Relaxed structures: Pm-3m BaSnO3(110) on Imma SiB3(110)

4 cells of BaSnO3(110) on 2 of SiB3(110), with [001] along [1-11]; the film is strained by +1.4% and −4.2% in the plane and +1.0% along its normal. The learned potential PET-MAD placed the film on the substrate, for up to three pairs of terminations. DFT then relaxed up to 6 Å on each side of the interface, with the rest of the substrate held and the rest of the film rigid, and the same atoms of each slab alone.

The interface (168 B, 28 Ba, 84 O, 56 Si and 28 Sn atoms), relaxed in r2SCAN+rVV10:
364
Lattice="3.0998 7.5344 0 -9.2995 7.5344 0 0 0 60.48" pbc="T T F"
B -6.198 9.463 7.796
B 0.001 9.463 7.796
B -6.984 8.062 8.03
B -5.364 8.089 8.024
B -0.784 8.062 8.03
B 0.835 8.089 8.024
Si 0.012 3.077 8.362
Si -3.088 10.611 8.362
B -1.625 2.044 8.628
B -4.725 9.579 8.628
B -7.658 9.529 8.66
B -1.458 9.529 8.66
B -6.159 7.028 9.146
B 0.041 7.028 9.146
B -3.079 2.974 9.169
Si -3.481 4.936 9.241
B -6.179 10.509 9.169
Si -6.581 12.47 9.241
Si -5.786 5.079 9.331
Si 0.414 5.079 9.331
B -7.592 7.958 9.642
B -4.708 8.004 9.61
B -1.392 7.958 9.642
B 1.492 8.004 9.61
Si -3.047 7.031 10.084
Si -6.146 14.565 10.084
B -2.102 2.023 10.362
B -7.148 9.528 10.39
B -0.948 9.528 10.39
B -5.202 9.558 10.362
B -6.15 8.051 10.673
B 0.049 8.051 10.673
B 0.035 4.181 11.141
B -3.065 11.715 11.141
B -0.953 2.708 11.448
B -4.053 10.243 11.448
B 0.981 2.669 11.474
B -2.119 10.204 11.474
Si -3.092 5.145 11.659
Si -6.192 12.679 11.659
B -4.777 4.216 12.217
B 1.422 4.216 12.217
B -1.384 4.279 12.161
B -4.484 11.814 12.161
Si -5.791 7.19 12.511
Si 0.409 7.19 12.511
B -0.013 1.797 12.683
B -6.178 5.193 12.664
B 0.021 5.193 12.664
B -3.113 9.331 12.683
Si -3.476 7.328 12.791
Si 2.724 7.328 12.791
B -1.419 2.771 13.154
B -7.912 10.252 13.19
B -4.519 10.306 13.154
B -1.712 10.252 13.19
Si -6.215 9.415 13.748
Si -0.016 9.415 13.748
B -5.237 4.289 13.901
B -0.963 4.322 13.879
B 0.963 4.289 13.901
B -4.062 11.857 13.879
B -0.016 2.831 14.227
B -3.116 10.366 14.227
B -3.116 6.473 14.594
B -6.215 14.008 14.594
B -4.062 4.982 14.942
B -2.137 5.015 14.92
B -7.162 12.517 14.942
B -5.237 12.55 14.92
Si -6.215 7.424 15.073
Si -0.016 7.424 15.073
B -7.912 6.587 15.631
B -1.712 6.587 15.631
B -4.519 6.533 15.667
B 1.681 6.533 15.667
Si -0.394 1.958 16.022
Si -3.494 9.492 16.022
B -3.116 7.5 16.136
B 3.084 7.5 16.136
B -3.084 4.119 16.161
B -6.184 11.654 16.161
Si -5.806 9.661 16.275
Si 0.394 9.661 16.275
B -1.681 5.086 16.63
B -4.781 12.621 16.63
B -4.488 5.032 16.666
B 1.712 5.032 16.666
Si 0.016 4.195 17.224
Si -3.084 11.73 17.224
B -4.062 6.604 17.377
B -2.137 6.637 17.355
B 2.137 6.604 17.377
B -5.237 14.171 17.355
B -3.084 5.146 17.703
B -6.184 12.68 17.703
B -6.184 8.788 18.07
B 0.016 8.788 18.07
B -7.162 7.33 18.396
B -5.237 7.297 18.418
B -0.963 7.33 18.396
B 0.963 7.297 18.418
Si 0.016 2.204 18.549
Si -3.084 9.739 18.549
B -4.781 8.848 19.143
B 1.419 8.848 19.143
B -7.587 8.902 19.107
B -1.388 8.902 19.107
Si -2.706 4.273 19.498
Si -5.806 11.807 19.498
B -6.215 6.434 19.637
B -0.016 6.434 19.637
B -6.184 9.815 19.612
B 0.016 9.815 19.612
Si -0.394 4.442 19.751
Si -3.494 11.976 19.751
B -4.812 7.347 20.142
B 1.388 7.347 20.142
B -7.619 7.401 20.106
B -1.419 7.401 20.106
Si -3.116 6.51 20.7
Si -6.215 14.044 20.7
B -7.162 8.952 20.831
B -0.963 8.952 20.831
B -5.237 8.919 20.853
B 0.963 8.919 20.853
B -6.215 7.461 21.179
B -0.016 7.461 21.179
B -0.016 3.568 21.546
B -3.116 11.103 21.546
B -0.963 2.077 21.894
B -8.337 9.645 21.872
B -4.062 9.612 21.894
B -2.137 9.645 21.872
Si -3.116 4.519 22.025
Si -6.215 12.053 22.025
B -1.419 3.628 22.619
B 1.388 3.682 22.583
B -4.519 11.163 22.619
B -1.712 11.217 22.583
Si -6.594 6.588 22.974
Si -0.394 6.588 22.974
B 0.016 1.214 23.113
B -0.016 4.595 23.088
B -3.084 8.749 23.113
B -3.116 12.13 23.088
Si -2.706 6.756 23.227
Si -5.806 14.291 23.227
B -1.388 2.127 23.618
B -7.881 9.716 23.582
B -4.488 9.662 23.618
B -1.681 9.716 23.582
Si -6.184 8.825 24.175
Si 0.016 8.825 24.175
B -0.963 3.699 24.329
B 0.963 3.732 24.307
B -4.062 11.233 24.329
B -2.137 11.267 24.307
B 0.016 2.241 24.655
B -3.084 9.776 24.655
B -3.084 5.883 25.022
B -6.184 13.418 25.022
B -4.062 4.425 25.348
B -7.162 11.96 25.348
B -2.137 4.392 25.37
B -5.237 11.927 25.37
Si -6.184 6.834 25.501
Si 0.016 6.834 25.501
B -1.687 5.935 26.105
B -4.488 5.997 26.059
B 1.712 5.997 26.059
B -4.782 13.477 26.103
Si 0.391 1.376 26.471
B -3.126 3.503 26.544
Si -2.751 8.91 26.48
B -3.09 6.904 26.598
B -6.219 11.064 26.587
B -6.184 14.451 26.579
Si -0.428 9.046 26.755
Si -6.578 9.068 26.759
B -4.54 4.475 27.016
B 1.676 4.504 27.042
B -1.717 4.409 27.068
B -4.811 11.97 27.097
Si -0.011 3.571 27.602
Si -3.118 11.108 27.667
B -4.072 6.004 27.807
B -2.147 5.955 27.817
B 2.138 6.049 27.806
B -5.239 13.54 27.816
B -3.143 4.46 28.046
B -6.234 12.054 28.119
B -6.196 8.193 28.584
B -0.075 8.164 28.6
B -0.995 6.63 28.905
B -7.182 6.715 28.902
B -5.226 6.689 28.923
B 0.986 6.745 28.903
Si -0.065 1.696 29.166
Si -3.159 9.182 29.217
B -7.652 8.281 29.621
B -1.516 8.145 29.653
B -4.802 8.238 29.69
B 1.34 8.335 29.666
Si -3.574 3.6 29.759
Si -6.491 11.236 29.953
Si 0.45 3.797 30.067
B -6.254 5.797 30.13
B 0.044 5.784 30.116
B -6.194 9.224 30.097
B -0.15 9.191 30.086
Si -2.8 11.305 30.162
B -1.441 6.573 30.621
B -7.687 6.772 30.57
B 1.453 6.825 30.633
B -4.79 6.695 30.694
Si -3.131 5.451 31.015
Si -6.198 13.302 31.056
B -5.408 8.216 31.332
B -1.027 8.156 31.331
B -7.162 8.357 31.309
B 0.746 8.434 31.377
B -6.33 6.761 31.638
B 0.027 6.786 31.578
O -7.672 9.07 32.443
O -3.339 4.467 32.461
O -1.711 8.416 32.537
O -1.906 1.627 32.566
O -6.164 13.139 32.762
O -6.434 6.396 33.042
Ba 1.256 4.009 33.569
Sn -2.189 3.35 33.694
Sn -5.898 8.935 33.658
Sn -0.562 6.949 33.776
Ba -0.15 0.407 33.898
Ba -2.635 10.027 33.929
Sn -4.589 12.656 33.922
Ba -3.99 6.255 34.015
O -5.272 10.827 34.013
O -1.243 5.069 34.118
O -0.847 2.646 35.159
O -3.574 3.524 35.19
O -7.351 9.231 35.202
O -3.018 12.387 35.246
O 0.869 6.735 35.283
O -1.838 7.609 35.267
O -4.638 8.463 35.358
O -5.618 13.307 35.469
O 1.37 4.208 36.589
Sn 0.598 2.313 36.726
O -3.95 6.063 36.738
Sn -4.823 4.219 36.785
Ba -1.299 5.146 36.816
Sn 2.149 6.112 36.781
Sn -3.247 8.002 36.797
Ba 0.228 8.928 36.85
O -2.551 9.909 36.781
Ba -5.254 10.782 36.838
O -0.18 0.463 36.857
Ba -6.745 7.068 36.889
O -0.752 2.807 38.255
O -3.464 3.749 38.255
O 0.798 6.574 38.255
O -1.914 7.516 38.255
O -4.627 8.458 38.255
O -7.339 9.4 38.255
O -3.077 12.225 38.255
O -5.789 13.167 38.255
Ba -0.171 0.453 39.728
Sn -2.108 3.278 39.728
Ba 1.379 4.22 39.728
O -1.333 5.162 39.728
Ba -4.045 6.104 39.728
O -6.758 7.045 39.728
Sn -0.558 7.045 39.728
Sn -5.983 8.929 39.728
O 0.217 8.929 39.728
Ba -2.495 9.871 39.728
O -5.208 10.812 39.728
Sn -4.433 12.696 39.728
O -0.752 2.807 41.201
O -3.464 3.749 41.201
O 0.798 6.574 41.201
O -1.914 7.516 41.201
O -4.627 8.458 41.201
O -7.339 9.4 41.201
O -3.077 12.225 41.201
O -5.789 13.167 41.201
O -0.171 0.453 42.674
Sn 0.604 2.336 42.674
Sn -4.82 4.22 42.674
O 1.379 4.22 42.674
Ba -1.333 5.162 42.674
O -4.045 6.104 42.674
Sn 2.154 6.104 42.674
Ba -6.758 7.045 42.674
Sn -3.27 7.987 42.674
Ba 0.217 8.929 42.674
O -2.495 9.871 42.674
Ba -5.208 10.812 42.674
O -0.752 2.807 44.147
O -3.464 3.749 44.147
O 0.798 6.574 44.147
O -1.914 7.516 44.147
O -4.627 8.458 44.147
O -7.339 9.4 44.147
O -3.077 12.225 44.147
O -5.789 13.167 44.147
Ba -0.171 0.453 45.619
Sn -2.108 3.278 45.619
Ba 1.379 4.22 45.619
O -1.333 5.162 45.619
Ba -4.045 6.104 45.619
O -6.758 7.045 45.619
Sn -0.558 7.045 45.619
Sn -5.983 8.929 45.619
O 0.217 8.929 45.619
Ba -2.495 9.871 45.619
O -5.208 10.812 45.619
Sn -4.433 12.696 45.619
O -0.752 2.807 47.092
O -3.464 3.749 47.092
O 0.798 6.574 47.092
O -1.914 7.516 47.092
O -4.627 8.458 47.092
O -7.339 9.4 47.092
O -3.077 12.225 47.092
O -5.789 13.167 47.092
Ba -1.312 5.15 48.522
Ba -6.737 7.034 48.522
Ba 0.238 8.917 48.522
Ba -5.187 10.801 48.522
O -0.182 0.462 48.569
Sn 0.609 2.34 48.574
Sn -4.816 4.223 48.574
O 1.368 4.23 48.569
O -4.057 6.113 48.569
Sn 2.159 6.107 48.574
Sn -3.266 7.991 48.574
O -2.507 9.88 48.569
O -3.344 3.707 49.871
O -1.794 7.474 49.871
O -7.218 9.358 49.871
O -5.668 13.125 49.871
O -0.628 2.772 50.193
O 0.921 6.539 50.193
O -4.503 8.422 50.193
O -2.953 12.19 50.193
Sn -2.16 3.307 51.438
Sn -0.61 7.074 51.438
Sn -6.034 8.958 51.438
Sn -4.484 12.725 51.438
O -1.049 5.06 51.583
O -6.473 6.943 51.583
O 0.501 8.827 51.583
O -4.923 10.71 51.583
Ba -0.017 0.478 51.706
Ba 1.533 4.245 51.706
Ba -3.892 6.129 51.706
Ba -2.342 9.896 51.706
O -3.535 3.822 52.715
O -1.985 7.589 52.715
O -7.41 9.473 52.715
O -5.86 13.24 52.715

The strained slab of Pm-3m BaSnO3(110) alone (28 Ba, 84 O and 28 Sn atoms), relaxed in r2SCAN+rVV10:
140
Lattice="3.0998 7.5344 0 -9.2995 7.5344 0 0 0 33.6" pbc="T T F"
O -3.575 3.795 6.768
O -2.025 7.562 6.768
O -7.45 9.445 6.768
O -5.9 13.213 6.768
Ba -0.067 0.446 7.761
Ba 1.483 4.213 7.761
Ba -3.941 6.096 7.761
Ba -2.391 9.864 7.761
O -1.105 5.035 7.91
O -6.53 6.918 7.91
O 0.445 8.802 7.91
O -4.98 10.685 7.91
Sn -2.203 3.277 8.037
Sn -0.653 7.045 8.037
Sn -6.078 8.928 8.037
Sn -4.528 12.695 8.037
O -0.685 2.74 9.293
O 0.864 6.508 9.293
O -4.56 8.391 9.293
O -3.01 12.159 9.293
O -3.391 3.682 9.603
O -1.841 7.449 9.603
O -7.266 9.332 9.603
O -5.716 13.1 9.603
O -0.22 0.431 10.914
Sn 0.565 2.311 10.897
Sn -4.86 4.194 10.897
O 1.33 4.199 10.914
Ba -1.355 5.12 10.942
O -4.095 6.082 10.914
Sn 2.115 6.078 10.897
Ba -6.779 7.003 10.942
Sn -3.31 7.961 10.897
Ba 0.195 8.887 10.942
O -2.545 9.849 10.914
Ba -5.229 10.771 10.942
O -0.792 2.777 12.381
O -3.504 3.719 12.381
O 0.758 6.545 12.381
O -1.954 7.487 12.381
O -4.667 8.428 12.381
O -7.379 9.37 12.381
O -3.117 12.196 12.381
O -5.829 13.137 12.381
Ba -0.211 0.423 13.853
Sn -2.148 3.248 13.853
Ba 1.339 4.19 13.853
O -1.373 5.132 13.853
Ba -4.085 6.074 13.853
O -6.798 7.016 13.853
Sn -0.598 7.016 13.853
Sn -6.023 8.899 13.853
O 0.177 8.899 13.853
Ba -2.535 9.841 13.853
O -5.248 10.783 13.853
Sn -4.473 12.667 13.853
O -0.792 2.777 15.326
O -3.504 3.719 15.326
O 0.758 6.545 15.326
O -1.954 7.487 15.326
O -4.667 8.428 15.326
O -7.379 9.37 15.326
O -3.117 12.196 15.326
O -5.829 13.137 15.326
O -0.211 0.423 16.799
Sn 0.564 2.307 16.799
Sn -4.86 4.19 16.799
O 1.339 4.19 16.799
Ba -1.373 5.132 16.799
O -4.085 6.074 16.799
Sn 2.114 6.074 16.799
Ba -6.798 7.016 16.799
Sn -3.31 7.957 16.799
Ba 0.177 8.899 16.799
O -2.535 9.841 16.799
Ba -5.248 10.783 16.799
O -0.792 2.777 18.272
O -3.504 3.719 18.272
O 0.758 6.545 18.272
O -1.954 7.487 18.272
O -4.667 8.428 18.272
O -7.379 9.37 18.272
O -3.117 12.196 18.272
O -5.829 13.137 18.272
Ba -0.211 0.423 19.745
Sn -2.148 3.248 19.745
Ba 1.339 4.19 19.745
O -1.373 5.132 19.745
Ba -4.085 6.074 19.745
O -6.798 7.016 19.745
Sn -0.598 7.016 19.745
Sn -6.023 8.899 19.745
O 0.177 8.899 19.745
Ba -2.535 9.841 19.745
O -5.248 10.783 19.745
Sn -4.473 12.667 19.745
O -0.792 2.777 21.217
O -3.504 3.719 21.217
O 0.758 6.545 21.217
O -1.954 7.487 21.217
O -4.667 8.428 21.217
O -7.379 9.37 21.217
O -3.117 12.196 21.217
O -5.829 13.137 21.217
Ba -1.352 5.12 22.647
Ba -6.777 7.004 22.647
Ba 0.198 8.888 22.647
Ba -5.227 10.771 22.647
O -0.222 0.433 22.694
Sn 0.569 2.31 22.7
Sn -4.856 4.194 22.7
O 1.328 4.2 22.694
O -4.097 6.084 22.694
Sn 2.119 6.078 22.7
Sn -3.306 7.961 22.7
O -2.547 9.851 22.694
O -3.384 3.678 23.996
O -1.834 7.445 23.996
O -7.258 9.328 23.996
O -5.708 13.095 23.996
O -0.668 2.742 24.319
O 0.882 6.509 24.319
O -4.543 8.393 24.319
O -2.993 12.16 24.319
Sn -2.2 3.277 25.564
Sn -0.65 7.045 25.564
Sn -6.074 8.928 25.564
Sn -4.524 12.696 25.564
O -1.089 5.03 25.708
O -6.513 6.914 25.708
O 0.461 8.797 25.708
O -4.963 10.681 25.708
Ba -0.057 0.448 25.831
Ba 1.493 4.215 25.831
Ba -3.932 6.099 25.831
Ba -2.382 9.866 25.831
O -3.575 3.793 26.84
O -2.025 7.56 26.84
O -7.45 9.443 26.84
O -5.9 13.211 26.84
